Relaxed surfaces of Y6N5 (C2/m)

Miller indices refer to the conventional cell with roughly a = 6.1 Å, b = 10.5 Å, c = 6.1 Å, beta = 109.7°. A slab's termination, or an adsorbate's site, needn't be the most stable one. Unless it was free, the lattice is the bulk crystal's, which may come from another functional.

A (131) slab with O added as an adsorbate (20 N, 1 O and 24 Y atoms), relaxed in RPBE with the first 22 atoms held:
45
Lattice="7.8454 0 0 3.1534 9.4384 0 0 0 22.9117" pbc="T T F"
Y 5.542 0.803 6.424
Y 7.176 5.446 6.522
N 7.805 0.019 6.58
N 3.174 1.558 6.591
Y 8.597 2.338 6.596
N 6.265 3.121 6.582
Y 3.91 3.787 6.566
N 9.367 4.714 6.581
Y 10.115 7.171 6.564
N 7.885 7.901 6.578
Y 5.6 8.777 6.578
N 0.797 2.349 8.939
N 3.938 3.921 8.912
Y 1.611 4.733 8.884
N 7.072 5.506 8.904
N 10.212 7.092 8.912
N 5.509 8.663 8.942
Y 3.231 9.395 8.947
Y 3.065 1.617 9.009
Y 6.327 3.243 8.965
Y 4.691 6.283 9.024
Y 7.822 7.763 8.979
Y 8.588 2.279 11.44
Y 4.004 3.889 11.42
Y 10.232 7.166 11.422
Y 5.528 8.658 11.412
Y 5.478 0.778 11.516
N 3.134 1.581 11.496
N 6.278 3.156 11.479
Y 7.006 5.535 11.455
N 4.721 6.285 11.465
N 7.855 7.853 11.494
N 3.156 9.435 11.501
Y 7.808 0.01 13.839
N 5.512 0.769 13.819
Y 3.14 1.643 13.809
N 0.807 2.367 13.833
Y 6.308 3.162 13.83
N 3.894 3.949 13.822
N 7.095 5.504 13.836
Y 4.665 6.236 13.795
N 2.363 7.062 13.83
Y 7.895 7.822 13.811
O 5.484 8.649 13.842
Y 9.412 4.717 13.996

A (131) slab (20 N and 24 Y atoms), relaxed in RPBE with the first 22 atoms held:
44
Lattice="7.8454 0 0 3.1534 9.4384 0 0 0 22.9117" pbc="T T F"
Y 5.542 0.803 6.424
Y 7.176 5.446 6.522
N 7.805 0.019 6.58
N 3.174 1.558 6.591
Y 8.597 2.338 6.596
N 6.265 3.121 6.582
Y 3.91 3.787 6.566
N 9.367 4.714 6.581
Y 10.115 7.171 6.564
N 7.885 7.901 6.578
Y 5.6 8.777 6.578
N 0.797 2.349 8.939
N 3.938 3.921 8.912
Y 1.611 4.733 8.884
N 7.072 5.506 8.904
N 10.212 7.092 8.912
N 5.509 8.663 8.942
Y 3.231 9.395 8.947
Y 3.065 1.617 9.009
Y 6.327 3.243 8.965
Y 4.691 6.283 9.024
Y 7.822 7.763 8.979
Y 8.591 2.264 11.444
Y 4.007 3.889 11.4
Y 2.403 7.18 11.431
Y 5.533 8.66 11.384
N -0.001 -0.001 11.506
Y 5.461 0.772 11.525
N 3.133 1.585 11.498
N 6.274 3.156 11.47
Y 6.995 5.549 11.461
N 4.717 6.279 11.467
N 7.859 7.851 11.497
N 5.55 0.791 13.828
Y 3.162 1.718 13.843
N 0.807 2.386 13.829
Y 6.322 3.168 13.813
N 3.897 3.948 13.821
N 7.108 5.487 13.831
Y 4.627 6.166 13.832
N 10.182 7.041 13.832
Y 7.955 7.773 13.846
Y 7.741 0.059 13.887
Y 9.376 4.703 13.986

A (10-1) slab with O added as an adsorbate (20 N, 1 O and 24 Y atoms), relaxed in RPBE with the first 22 atoms held:
45
Lattice="7.0135 0 0 0 10.5262 0 0 0 22.9933" pbc="T T F"
Y 3.482 0 6.448
N 1.785 1.726 6.608
N 5.251 1.779 6.61
Y 3.562 3.401 6.603
Y 6.937 3.423 6.563
N 5.299 5.263 6.606
Y 3.562 7.126 6.603
Y 6.937 7.104 6.563
N 5.251 8.747 6.61
N 1.785 8.801 6.608
Y 0.015 0 6.666
N 0 3.485 8.948
Y 5.261 5.263 8.891
N 0 7.041 8.948
N 7.01 0 9.006
Y 1.708 1.82 8.987
Y 5.306 1.811 9.043
N 3.504 3.495 8.956
N 3.504 7.031 8.956
Y 1.708 8.706 8.987
Y 5.306 8.715 9.043
Y 1.751 5.263 9.085
Y 0.001 0 11.441
N 1.75 1.774 11.54
N 5.265 1.762 11.531
Y 3.463 3.449 11.459
Y 0.044 3.46 11.495
N 1.753 5.263 11.489
Y 0.044 7.066 11.495
Y 3.463 7.078 11.459
N 1.75 8.752 11.54
N 5.265 8.765 11.531
Y 3.507 0 11.563
Y 1.759 5.263 13.836
O 0.018 0 13.886
N 3.478 0 13.866
Y 1.782 1.789 13.88
Y 5.239 1.812 13.85
N 3.524 3.501 13.874
N 6.99 3.505 13.879
N 3.524 7.026 13.874
N 6.991 7.022 13.88
Y 1.783 8.737 13.88
Y 5.239 8.714 13.85
Y 5.261 5.263 14.046

A (10-1) slab (20 N and 24 Y atoms), relaxed in RPBE with the first 22 atoms held:
44
Lattice="7.0135 0 0 0 10.5262 0 0 0 22.9933" pbc="T T F"
Y 3.482 0 6.448
N 1.785 1.726 6.608
N 5.251 1.779 6.61
Y 3.562 3.401 6.603
Y 6.937 3.423 6.563
N 5.299 5.263 6.606
Y 3.562 7.126 6.603
Y 6.937 7.104 6.563
N 5.251 8.747 6.61
N 1.785 8.801 6.608
Y 0.015 0 6.666
N 0 3.485 8.948
Y 5.261 5.263 8.891
N 0 7.041 8.948
N 7.01 0 9.006
Y 1.708 1.82 8.987
Y 5.306 1.811 9.043
N 3.504 3.495 8.956
N 3.504 7.031 8.956
Y 1.708 8.706 8.987
Y 5.306 8.715 9.043
Y 1.751 5.263 9.085
Y 0.003 0 11.408
Y 3.462 3.453 11.446
Y 3.462 7.073 11.446
N 1.754 1.777 11.543
N 5.265 1.767 11.534
Y 0.046 3.444 11.505
N 1.757 5.263 11.485
Y 0.046 7.082 11.505
N 1.754 8.749 11.543
N 5.265 8.759 11.534
Y 3.505 0 11.595
Y 1.739 5.263 13.827
N 3.472 0 13.88
Y 1.833 1.839 13.923
Y 5.205 1.862 13.882
N 3.517 3.482 13.876
N 6.985 3.537 13.879
N 3.517 7.045 13.876
N 6.985 6.99 13.879
Y 1.833 8.687 13.923
Y 5.205 8.664 13.882
Y 5.291 5.263 14.042

A (131) slab with NY6 beyond the crystal's formula (21 N and 30 Y atoms), relaxed in r2SCAN:
51
Lattice="7.7733 0 0 3.1241 9.351 0 0 0 25.2929" pbc="T T F"
Y 5.396 1.042 7.515
N 3.184 1.579 7.815
N 6.226 3.115 7.801
Y 7.038 5.273 7.782
Y 10.049 6.914 7.832
Y 5.556 8.727 7.845
Y 0.82 2.417 7.86
Y 3.847 3.839 7.883
N 9.309 4.671 7.865
N 7.001 5.445 10.136
N 10.096 7.028 10.098
N 5.475 8.593 10.132
N 0.79 2.327 10.155
Y 6.267 3.185 10.246
N 3.899 3.893 10.162
Y 1.572 4.678 10.19
Y 4.658 6.232 10.245
Y 3.164 9.317 10.214
Y 3.045 1.606 10.252
Y 7.774 7.688 10.259
Y 5.481 8.576 12.537
N 0 0 12.646
Y 3.979 3.861 12.629
N 4.68 6.231 12.619
Y 2.392 7.122 12.637
N 7.788 7.788 12.621
N 3.109 1.563 12.672
Y 8.505 2.229 12.656
N 6.217 3.12 12.674
Y 6.919 5.49 12.664
Y 5.416 0.775 12.756
Y 3.123 1.663 15.034
Y 6.24 3.119 15.048
Y 4.63 6.166 15.047
Y 7.852 7.745 15.041
Y 7.734 0.034 15.079
Y 9.325 4.673 15.103
N 6.999 5.458 15.13
N 10.107 7.024 15.138
N 5.422 0.758 15.161
N 0.801 2.323 15.195
N 3.896 3.906 15.157
Y 5.341 0.624 17.448
N 1.588 4.68 17.428
Y 7.05 5.512 17.41
Y 10.077 6.934 17.433
Y 0.849 2.437 17.461
Y 3.859 4.078 17.511
N 4.671 6.236 17.492
N 7.713 7.772 17.478
Y 5.502 8.309 17.777

A (131) slab with Y12 beyond the crystal's formula (40 N and 60 Y atoms), relaxed in r2SCAN:
100
Lattice="9.8591 0 0 -4.9264 14.7454 0 0 0 25.2929" pbc="T T F"
Y 0.235 2.602 7.519
Y -2.413 10.039 7.472
Y 7.287 0.066 7.842
Y 4.763 2.367 7.788
N 2.461 2.459 7.806
N 0.058 4.88 7.814
Y 0.089 7.265 7.826
Y 4.841 7.369 7.846
Y 2.43 9.696 7.783
N -2.446 12.26 7.792
Y -0.094 12.398 7.844
Y 2.522 0.008 7.872
N 4.907 0.02 7.866
Y 7.556 4.844 7.867
Y 2.42 4.927 7.898
N 2.462 7.376 7.87
Y 5.061 12.281 7.855
N 7.395 0.034 10.101
N 4.917 2.455 10.149
N 7.418 4.899 10.144
N 0 7.361 10.135
N 4.942 7.394 10.115
N 2.465 9.825 10.1
N 0.002 12.281 10.14
N 4.943 12.288 10.145
N 2.465 4.9 10.178
Y 7.389 7.337 10.195
Y 2.472 7.352 10.19
Y 2.449 12.303 10.226
Y -2.439 12.353 10.232
N -2.474 14.736 10.163
Y -0.002 14.74 10.197
Y 4.911 14.698 10.219
Y 2.544 2.44 10.257
Y 7.286 2.439 10.276
Y 4.926 4.929 10.261
Y 0.026 4.988 10.261
Y 0.088 9.81 10.267
Y 4.841 9.809 10.262
Y 7.411 4.898 12.543
Y 4.942 12.267 12.527
N 0 0 12.646
N 7.392 2.457 12.633
Y 2.455 4.82 12.636
N -2.463 7.373 12.646
Y 5.053 7.365 12.636
N 0.003 9.837 12.642
N 4.932 9.828 12.62
Y -0.002 12.201 12.614
N 2.465 12.281 12.608
Y 2.585 14.736 12.64
Y 2.348 0.01 12.652
N 2.467 2.464 12.685
Y 4.935 2.545 12.679
N 0.001 4.917 12.673
N 4.93 4.908 12.651
Y -0.12 7.38 12.657
Y 2.477 9.925 12.657
N -2.46 12.289 12.66
Y -0.009 2.478 12.766
Y -2.478 9.847 12.75
Y 0.092 4.937 15.031
Y 4.845 4.936 15.026
Y 0.007 9.817 15.032
Y 4.907 9.758 15.031
Y -2.353 12.307 15.017
Y 2.388 12.305 15.035
Y 0.022 0.048 15.074
Y 4.935 0.005 15.096
N 7.406 0.009 15.13
Y 2.483 2.442 15.067
Y 7.372 2.392 15.061
N -0.011 2.458 15.148
Y -2.456 7.409 15.098
Y 2.46 7.394 15.103
N -2.486 9.846 15.149
N 2.468 9.846 15.115
N 0.016 12.291 15.144
N 4.931 2.465 15.153
N 2.467 4.92 15.193
N -0.009 7.351 15.178
N 4.933 7.384 15.158
N -2.463 14.712 15.192
Y 5.027 2.347 17.449
Y -0.129 2.465 17.438
Y 0.092 7.376 17.447
N 2.47 7.37 17.422
Y 2.513 9.818 17.395
Y -2.623 9.902 17.426
N 0.026 14.726 17.427
Y 2.411 14.737 17.421
N 7.379 2.486 17.501
Y 2.502 5.05 17.51
Y 4.844 7.48 17.466
N 4.875 9.866 17.479
N 2.471 12.286 17.486
Y 0.17 12.379 17.505
Y -2.354 14.68 17.451
Y 7.345 4.707 17.821
Y 4.698 12.144 17.774

A (131) slab with N4Y12 beyond the crystal's formula (44 N and 60 Y atoms), relaxed in r2SCAN:
104
Lattice="9.8591 0 0 -4.9264 14.7454 0 0 0 25.2929" pbc="T T F"
Y -2.249 9.991 7.513
Y 0.198 2.379 7.607
N 0.03 0.001 7.801
Y 7.429 0.038 7.844
Y 4.775 2.325 7.764
N 2.464 2.433 7.811
N 0.02 4.842 7.835
Y 7.6 4.825 7.832
Y 4.795 7.38 7.813
Y 2.302 9.747 7.771
N -0.009 9.835 7.787
N -2.429 12.255 7.804
Y 5.075 12.41 7.809
N 4.941 0.028 7.859
Y 2.343 4.878 7.864
Y 0.08 7.354 7.857
N 2.438 7.386 7.851
Y -0.064 12.356 7.86
Y -2.451 14.735 7.88
N 7.409 0.023 10.119
N 4.927 2.451 10.134
N 7.416 4.895 10.135
N -0.012 7.355 10.149
N 4.936 7.39 10.081
N 2.456 9.834 10.12
N 0.001 12.285 10.147
N 4.949 12.293 10.125
N 2.459 4.894 10.157
Y 4.918 4.924 10.239
Y 7.373 7.315 10.206
Y 2.469 7.355 10.172
Y 0.075 9.812 10.23
Y 4.83 9.823 10.232
Y -2.442 12.36 10.245
N -2.457 14.733 10.178
Y 0.023 14.737 10.168
Y 4.921 14.709 10.198
Y 2.559 2.441 10.258
Y 7.277 2.444 10.285
Y 0.023 4.977 10.252
Y 2.456 12.294 10.252
Y 7.408 4.896 12.548
Y 4.943 12.268 12.533
N 0 0 12.646
N 7.392 2.45 12.631
Y 2.46 4.827 12.636
N 4.928 4.913 12.621
N -2.463 7.373 12.646
Y 5.047 7.364 12.636
N 4.928 9.827 12.604
Y -0.004 12.19 12.615
N 2.462 12.279 12.613
Y 2.586 14.734 12.641
Y 2.346 0.011 12.652
N 2.471 2.466 12.679
Y 4.936 2.555 12.678
N 0.005 4.918 12.688
Y -0.115 7.382 12.657
Y -2.476 9.849 12.745
N 0.004 9.832 12.672
Y 2.473 9.918 12.657
N -2.46 12.295 12.662
Y -0.011 2.477 12.76
Y 7.374 2.385 15.048
Y 2.477 2.452 15.041
Y 4.91 9.769 15.041
Y -2.344 12.301 15.008
Y 2.373 12.304 15.035
Y 0.012 0.037 15.095
Y 4.91 0.009 15.125
N 7.39 0.013 15.115
N 4.932 2.46 15.146
Y 0.103 4.923 15.061
Y 4.858 4.933 15.063
Y -2.44 7.431 15.087
Y 2.464 7.39 15.121
N 4.944 7.39 15.143
Y 0.014 9.821 15.054
N 2.474 9.851 15.136
N -0.016 2.452 15.168
N 2.477 4.912 15.173
N -0.003 7.356 15.212
N -2.483 9.85 15.158
N 0.006 12.294 15.159
N -2.476 14.723 15.174
Y 7.384 0.01 17.413
Y 4.997 2.389 17.433
N 2.495 7.36 17.442
Y 4.853 7.392 17.436
Y 2.589 9.867 17.429
Y -2.496 14.708 17.448
N -0.009 14.717 17.434
N 9.829 -0.001 17.492
Y -0.143 2.336 17.484
N 7.362 2.491 17.489
N 4.942 4.911 17.506
Y 2.631 4.999 17.522
Y 0.138 7.366 17.48
Y -2.667 9.921 17.461
N 4.913 9.903 17.457
N 2.469 12.312 17.482
Y 0.158 12.421 17.529
Y 4.735 12.366 17.686
Y 7.182 4.754 17.78

A (131) slab with N3Y6 beyond the crystal's formula (23 N and 30 Y atoms), relaxed in r2SCAN:
53
Lattice="7.7733 0 0 3.1241 9.351 0 0 0 25.2929" pbc="T T F"
Y 5.426 0.633 7.608
N 7.73 0.007 7.817
N 3.096 1.535 7.813
Y 0.816 2.261 7.831
Y 3.753 3.796 7.801
N 1.563 4.67 7.836
Y 7.178 5.539 7.755
N 7.822 7.801 7.802
Y 5.481 8.671 7.845
Y 10.085 7.083 7.851
N 0.784 2.329 10.142
N 3.907 3.879 10.114
Y 1.577 4.678 10.144
N 7.018 5.459 10.117
N 10.114 7.023 10.149
N 5.453 8.578 10.15
Y 3.069 1.604 10.235
Y 7.758 7.698 10.24
Y 3.172 9.334 10.191
Y 6.269 3.222 10.26
Y 4.657 6.207 10.255
Y 5.48 8.589 12.546
N 0 0 12.646
N 3.111 1.563 12.644
N 6.225 3.127 12.645
Y 3.972 3.849 12.622
N 4.673 6.224 12.648
Y 2.383 7.118 12.637
N 7.786 7.788 12.649
Y 5.418 0.762 12.747
Y 8.515 2.233 12.656
Y 6.926 5.502 12.671
Y 6.24 3.144 15.038
Y 4.628 6.129 15.032
Y 7.726 0.017 15.102
N 5.444 0.773 15.143
Y 3.139 1.653 15.053
N 0.783 2.328 15.144
Y 9.32 4.673 15.149
Y 7.828 7.747 15.058
N 3.88 3.892 15.176
N 6.99 5.472 15.179
N 10.114 7.022 15.151
Y 5.416 0.68 17.448
Y 0.812 2.268 17.442
N 3.076 1.55 17.491
Y 3.72 3.812 17.538
N 9.335 4.681 17.457
Y 7.144 5.555 17.492
Y 10.081 7.09 17.462
N 7.802 7.816 17.48
N 3.167 9.344 17.476
Y 5.471 8.718 17.685

A (131) slab with N2Y10 beyond the crystal's formula (42 N and 58 Y atoms), relaxed in r2SCAN:
100
Lattice="10.443 0 0 -3.5217 13.9209 0 0 0 25.2929" pbc="T T F"
Y 1.726 1.674 7.688
N -0.016 3.413 7.832
N 3.465 3.435 7.83
N 6.931 3.488 7.844
Y 1.73 4.965 7.815
Y 8.677 5.003 7.769
Y 5.213 5.09 7.771
Y 1.725 8.842 7.785
Y -1.798 8.874 7.796
N -0.027 10.438 7.846
Y 1.532 12.234 7.809
Y 5.333 12.16 7.821
N 6.908 13.903 7.846
N 3.457 0.015 7.86
Y 8.784 1.727 7.863
Y 5.111 1.779 7.862
Y -1.729 12.313 7.888
N 1.753 8.706 10.038
N 1.731 5.192 10.13
N 5.193 5.234 10.068
N 8.688 5.191 10.116
N -1.805 8.705 10.056
N 5.203 12.159 10.118
N 5.198 1.744 10.172
N 8.705 1.722 10.168
Y 6.949 3.44 10.155
Y 3.545 3.518 10.248
Y 3.42 6.937 10.171
Y 6.995 6.883 10.22
Y -0.027 6.974 10.194
Y -0.035 10.441 10.159
N -1.784 12.19 10.205
N 1.691 12.193 10.17
Y 6.869 13.875 10.241
Y 6.949 0.02 10.285
Y -0.085 3.512 10.252
Y 3.385 10.525 10.253
Y 7.003 10.479 10.299
Y 0.012 13.867 10.285
Y 1.723 5.195 12.514
N -0.013 3.468 12.65
N 3.474 3.493 12.643
Y 5.132 5.313 12.633
Y 8.762 5.268 12.636
N 6.958 6.945 12.613
N -0.028 6.958 12.564
N 3.456 6.957 12.575
Y -1.832 8.64 12.61
Y 1.786 8.611 12.605
N 3.424 10.444 12.628
Y 5.183 12.155 12.574
N 0.004 0.003 12.718
N 3.488 0.002 12.729
N 6.946 0.015 12.68
Y 8.771 1.648 12.66
Y 5.142 1.692 12.657
Y 5.199 8.726 12.719
N 6.957 10.437 12.665
Y 1.77 12.241 12.683
Y -1.847 12.27 12.688
Y 1.737 1.765 12.778
Y -0.084 3.443 15.045
Y 3.545 3.448 15.041
Y 6.954 6.94 15.008
Y -0.073 7.015 15.008
Y 3.379 10.402 14.994
Y 6.997 10.357 15.04
Y 0.041 0.024 15.121
Y 6.909 0.077 15.073
Y 6.955 3.52 15.138
N 5.199 5.238 15.125
N 8.705 5.217 15.121
Y 3.513 7.006 15.051
N -1.753 8.688 15.123
N 1.723 8.692 15.088
Y -0.026 10.44 15.134
Y -0.034 13.907 15.099
N 8.71 1.726 15.225
N 1.73 1.769 15.163
N 5.215 1.769 15.177
N 5.179 8.723 15.175
N 1.744 12.177 15.237
N -1.814 12.175 15.255
N 6.972 3.473 17.449
Y 5.12 5.234 17.43
Y 8.792 5.182 17.431
N 0.004 6.946 17.433
N 3.474 6.978 17.447
Y 1.668 8.568 17.405
N -0.034 10.443 17.447
Y 8.691 1.871 17.522
Y 1.73 1.996 17.478
Y 5.227 1.958 17.524
N -0.004 3.526 17.463
N 3.477 3.547 17.461
Y -1.593 8.648 17.484
Y 5.049 8.722 17.472
Y -1.786 12.039 17.508
Y 1.737 12.008 17.497
Y 1.735 5.287 17.605

A (131) slab with Y10 beyond the crystal's formula (40 N and 58 Y atoms), relaxed in r2SCAN:
98
Lattice="9.8591 0 0 -4.9264 14.7454 0 0 0 25.2929" pbc="T T F"
Y -0.12 2.4 7.634
N 0.004 0.007 7.809
Y 5.071 2.32 7.788
N 7.424 2.422 7.823
N -0.003 4.876 7.838
Y 2.334 4.947 7.836
Y 0.021 7.284 7.818
N 2.43 7.315 7.842
Y 4.87 7.417 7.822
Y 2.44 9.678 7.81
Y -0.125 12.416 7.81
Y 5.062 12.417 7.815
N 4.946 0.003 7.856
Y 2.435 0.118 7.879
Y 7.435 0.054 7.866
Y 7.53 4.774 7.856
N 2.461 4.891 10.142
N -0.031 7.363 10.109
N 4.958 7.402 10.07
N 2.462 9.816 10.126
N -0.049 12.265 10.068
N 4.966 12.295 10.094
N 2.479 14.736 10.148
N 2.466 0.019 10.162
N 4.945 2.449 10.151
N 7.408 4.895 10.171
Y 2.465 7.342 10.159
Y 7.384 7.307 10.217
Y 0.066 9.807 10.244
Y 4.846 9.831 10.244
Y 2.442 12.282 10.218
Y 0.021 14.741 10.168
Y 4.934 14.715 10.206
Y 7.3 2.436 10.274
Y 2.582 2.471 10.306
Y 4.915 4.926 10.253
Y 0.031 4.967 10.251
Y -2.437 12.376 10.283
Y 4.946 12.272 12.524
N 0 0 12.646
Y 7.417 4.896 12.555
N -2.463 7.373 12.646
Y 5.045 7.369 12.64
N 0.016 9.826 12.64
N 4.921 9.824 12.604
Y 2.473 9.907 12.641
Y -0.014 12.19 12.611
N -2.46 12.308 12.614
N 2.453 12.276 12.611
Y 2.581 14.724 12.624
Y 2.352 0.022 12.668
N 7.393 2.437 12.679
N 2.479 2.469 12.682
Y 4.946 2.556 12.682
Y 2.459 4.839 12.652
N 0.012 4.922 12.689
N 4.917 4.92 12.652
Y -0.113 7.377 12.653
Y -2.485 9.849 12.738
Y -0.013 2.473 12.769
Y 7.37 2.369 15.01
Y 0.087 4.915 15.048
Y 4.867 4.938 15.049
Y 0.018 9.819 15.04
Y 4.902 9.779 15.042
Y -2.367 12.309 15.019
Y 2.351 12.274 14.987
Y -0.001 0.03 15.087
N 2.454 0.009 15.145
Y 4.911 0.004 15.125
Y 2.49 2.464 15.075
Y -2.451 7.439 15.076
Y 2.468 7.403 15.133
N -2.476 9.851 15.122
N -0.012 12.297 15.142
N 2.467 14.726 15.131
N -0.034 2.45 15.198
N 4.981 2.481 15.225
N 2.471 4.93 15.167
N -0.025 7.343 15.223
N 4.964 7.382 15.184
N 2.472 9.854 15.151
Y -2.598 9.972 17.437
Y 2.498 14.627 17.414
Y -2.502 14.691 17.427
N -0.014 14.742 17.437
Y -0.129 2.328 17.477
Y 5.058 2.329 17.483
Y 2.492 5.068 17.483
Y 0.063 7.329 17.471
N 2.502 7.431 17.451
Y 4.912 7.461 17.475
Y 2.599 9.798 17.457
N 4.936 9.869 17.455
N -2.492 12.323 17.469
Y -0.138 12.426 17.505
N 4.929 14.739 17.483
Y 5.053 12.345 17.659

A (131) slab with N3Y6 beyond the crystal's formula (48 N and 60 Y atoms), relaxed in r2SCAN:
108
Lattice="9.8591 0 0 -4.9264 14.7454 0 0 0 25.2929" pbc="T T F"
Y -2.599 9.787 7.589
Y 0.026 2.436 7.666
Y 2.608 9.688 7.733
N 0 0.037 7.833
N 4.901 0.02 7.844
Y 7.451 0.139 7.818
Y 4.903 2.352 7.799
N 2.431 2.462 7.838
N 7.425 2.451 7.83
N -0.003 4.907 7.835
Y 2.351 4.867 7.834
Y 7.516 4.85 7.833
Y -0.03 7.273 7.812
N -2.461 7.414 7.805
N 2.468 7.398 7.83
Y 4.981 7.401 7.831
N 4.96 9.783 7.792
N -2.484 12.257 7.806
Y 5.062 12.321 7.818
Y -0.161 12.425 7.774
Y 2.411 0.069 7.853
N 7.401 0.011 10.135
N 4.928 2.454 10.149
Y 2.478 7.346 10.123
N -0.001 7.362 10.135
N 4.944 7.369 10.142
N 2.475 9.823 10.101
N -0.007 12.279 10.099
N 4.942 12.294 10.135
Y 2.558 2.451 10.233
Y 7.293 2.457 10.228
N 2.455 4.901 10.154
N 7.405 4.914 10.157
Y 7.396 7.309 10.171
Y 0.116 9.817 10.242
Y 4.84 9.824 10.219
Y 2.437 12.3 10.229
Y -2.433 12.353 10.219
N -2.47 14.742 10.169
Y 0.017 14.734 10.156
Y 4.918 14.682 10.197
Y 4.906 4.927 10.284
Y 0.026 4.982 10.258
Y 4.953 12.266 12.539
N 0 0 12.646
Y 2.442 4.822 12.64
Y 7.42 4.895 12.562
N -2.463 7.373 12.646
Y 5.048 7.368 12.636
N 0.01 9.833 12.626
N 4.929 9.827 12.633
Y -0.014 12.201 12.61
N -2.455 12.293 12.638
N 2.458 12.283 12.603
Y 2.582 14.739 12.639
Y 2.351 0.006 12.654
N 2.474 2.463 12.69
Y 4.946 2.544 12.683
N 7.388 2.453 12.655
N 0.004 4.918 12.66
N 4.923 4.912 12.667
Y -0.115 7.377 12.657
Y -2.487 9.85 12.731
Y 2.491 9.924 12.653
Y -0.02 2.48 12.754
Y 0.027 9.818 15.009
Y 4.906 9.763 15.035
Y 4.915 0.011 15.137
N 7.403 0.004 15.124
Y 0.015 0.063 15.096
Y 2.496 2.446 15.064
Y 7.366 2.392 15.074
Y 0.092 4.922 15.073
Y 4.817 4.928 15.05
Y -2.464 7.437 15.122
N -2.472 9.831 15.136
N 2.477 9.845 15.139
Y -2.36 12.288 15.065
N 0.004 12.291 15.144
Y 2.375 12.295 15.06
N -0.01 2.452 15.158
N 4.94 2.466 15.194
N 2.458 4.923 15.192
N -0.012 7.377 15.151
Y 2.454 7.399 15.17
N 4.934 7.383 15.158
N -2.468 14.734 15.158
N 0.032 14.725 17.448
Y 2.522 14.676 17.439
Y 5.094 2.321 17.518
Y -0.129 2.425 17.475
N 7.417 2.489 17.487
N -0.027 4.963 17.501
Y -0.049 7.344 17.462
N 2.464 7.348 17.463
N 7.394 7.331 17.487
Y 4.962 7.472 17.481
N 4.936 9.839 17.458
Y -2.583 9.895 17.46
Y 2.582 9.879 17.459
N -2.492 12.294 17.463
N 2.502 12.284 17.455
Y 0.03 12.393 17.494
Y -2.519 14.607 17.475
N 4.932 14.708 17.46
Y 2.324 5.057 17.56
Y 4.907 12.309 17.627
Y 7.532 4.958 17.704

A (131) slab with N4Y10 beyond the crystal's formula (44 N and 58 Y atoms), relaxed in r2SCAN:
102
Lattice="10.443 0 0 -3.5217 13.9209 0 0 0 25.2929" pbc="T T F"
Y 1.739 1.662 7.681
N -0.016 3.41 7.828
N 3.476 3.45 7.83
N 6.933 3.509 7.843
Y 1.728 4.96 7.814
Y 8.682 5.001 7.767
Y 5.214 5.097 7.775
Y 1.683 8.845 7.769
Y -1.925 8.954 7.756
N -0.003 10.452 7.837
Y 5.416 12.045 7.78
Y 1.526 12.247 7.794
N 0.018 0.012 7.851
N 3.498 0.046 7.864
Y 8.804 1.707 7.852
Y 5.122 1.788 7.858
N 7.135 10.66 7.908
Y -1.75 12.286 7.909
N 1.735 8.71 10.026
N 1.727 5.19 10.13
N 5.191 5.235 10.074
N 8.685 5.197 10.112
N -1.809 8.704 10.077
N 5.193 12.152 10.127
N 5.208 1.744 10.174
N 8.712 1.714 10.162
Y 6.953 3.44 10.15
Y 3.547 3.52 10.248
Y 3.412 6.938 10.167
Y 6.99 6.885 10.233
Y -0.044 6.98 10.19
Y -0.036 10.431 10.158
Y 6.998 10.48 10.226
N -1.762 12.209 10.243
N 1.694 12.187 10.156
Y 6.865 13.876 10.239
Y 6.964 0.013 10.276
Y -0.082 3.508 10.251
Y 3.386 10.521 10.251
Y 0.017 13.871 10.284
Y 1.721 5.194 12.513
N -0.016 3.47 12.647
N 3.476 3.49 12.646
Y 5.125 5.316 12.631
Y 8.76 5.265 12.641
N 6.954 6.949 12.621
N -0.036 6.96 12.563
N 3.448 6.958 12.578
Y -1.842 8.646 12.601
Y 1.781 8.618 12.613
N 3.428 10.441 12.595
Y 5.188 12.143 12.576
N 0.013 0.003 12.715
N 3.497 0 12.73
N 6.95 0.012 12.672
Y 8.778 1.645 12.662
Y 5.144 1.696 12.652
Y 5.194 8.738 12.717
N 6.954 10.441 12.698
Y 1.781 12.235 12.692
Y -1.842 12.263 12.68
Y 1.74 1.767 12.78
Y -0.086 3.44 15.045
Y 3.542 3.452 15.041
Y 6.939 6.948 15.017
Y -0.078 7.01 15.009
Y 6.996 10.361 15.042
Y 0.049 0.022 15.126
Y 6.914 0.075 15.06
Y 6.951 3.52 15.143
N 5.192 5.246 15.13
N 8.696 5.216 15.119
Y 3.517 7.006 15.054
N -1.755 8.694 15.137
N 1.701 8.673 15.05
Y 3.384 10.401 15.067
Y -0.025 10.45 15.135
Y -0.017 13.902 15.102
N 8.712 1.726 15.219
N 1.733 1.77 15.163
N 5.218 1.763 15.181
N 5.189 8.729 15.166
N 1.748 12.177 15.216
N -1.796 12.172 15.267
Y 8.782 5.172 17.435
Y 5.1 5.254 17.441
N -0.038 6.914 17.429
N 3.443 6.948 17.442
Y 1.689 8.596 17.384
N 3.247 10.222 17.385
Y 8.689 1.863 17.518
Y 1.732 2 17.479
Y 5.222 1.96 17.526
N -0.016 3.51 17.463
N 6.97 3.451 17.45
N 3.476 3.551 17.465
Y -1.587 8.635 17.499
Y 4.966 8.837 17.513
N -0.058 10.43 17.456
Y 1.864 11.927 17.537
Y -1.744 12.036 17.524
Y 1.721 5.298 17.612
